Relaxed surfaces of Ba3HfTi2N6 (C2/m)

Miller indices refer to the conventional cell with roughly a = 17.1 Å, b = 5.7 Å, c = 8.2 Å, beta = 90.2°. A slab's termination, or an adsorbate's site, needn't be the most stable one. Unless it was free, the lattice is the bulk crystal's, which may come from another functional.

A (001) slab with C added as an adsorbate (Ba6CHf2N12Ti4, net moment 2 μB), relaxed in r2SCAN with the first 15 atoms held:
25
Lattice="5.7084 0 0 2.8542 8.5627 0 0 0 21.3172" pbc="T T F"
Ba 2.854 1.429 6.564
Ba 2.854 7.129 6.643
Ba 5.708 4.322 6.692
N 5.708 1.442 6.774
N 5.708 7.155 6.943
N 2.854 4.252 6.954
Hf 5.708 1.458 8.737
Ti 5.708 7.14 8.745
Ti 2.854 4.263 8.754
N 1.468 0.006 9.409
N 4.241 0.006 9.409
N 4.304 5.685 9.352
N 7.113 5.685 9.352
N 1.45 2.889 9.465
N 4.258 2.889 9.465
Ti 2.854 1.434 10.086
Ti 5.709 4.312 10.078
Hf 2.854 7.111 10.054
N 2.854 1.43 11.886
N 5.709 4.318 11.876
N 2.854 7.136 12.085
Ba 2.855 4.194 12.224
Ba 5.709 1.512 12.275
Ba 5.709 7.146 12.508
C 2.854 7.146 13.373
